Relaxed surfaces of Sr3Sc2O5Cl2 (I4/mmm)

Miller indices refer to the conventional cell with roughly a = 4.1 Å, c = 23.6 Å. A slab's termination, or an adsorbate's site, needn't be the most stable one. Unless it was free, the lattice is the bulk crystal's, which may come from another functional.

A (001) slab (2 Cl, 5 O, 2 Sc and 3 Sr atoms), relaxed in r2SCAN:
12
Lattice="4.109 0 0 0 4.109 0 0 0 25.1016" pbc="T T F"
Cl 0 0 7.678
Sr 2.054 2.054 8.823
O 2.054 0 10.327
O 0 2.054 10.327
Sc 0 0 10.578
O 0 0 12.551
Sr 2.054 2.054 12.551
Sc 0 0 14.524
O 2.054 0 14.774
O 0 2.054 14.774
Sr 2.054 2.054 16.279
Cl 0 0 17.424

A (001) slab (4 Cl, 10 O, 4 Sc and 6 Sr atoms), relaxed in r2SCAN with the first 14 atoms held:
24
Lattice="4.109 0 0 0 4.109 0 0 0 36.9192" pbc="T T F"
O 0 0 12.551
Sr 2.054 2.054 12.551
Sc 0 0 14.52
O 2.054 0 14.778
O 0 2.054 14.778
Sr 2.054 2.054 16.298
Cl 0 0 17.402
Cl 2.054 2.054 19.518
Sr 0 0 20.621
O 2.054 0 22.141
O 0 2.054 22.141
Sc 2.054 2.054 22.399
Sr 0 0 24.368
O 2.054 2.054 24.368
Cl 0 0 7.678
Sr 2.054 2.054 8.823
O 2.054 0 10.327
O 0 2.054 10.327
Sc 0 0 10.578
Sc 2.054 2.054 26.342
O 2.054 0 26.592
O 0 2.054 26.592
Sr 0 0 28.096
Cl 2.054 2.054 29.242
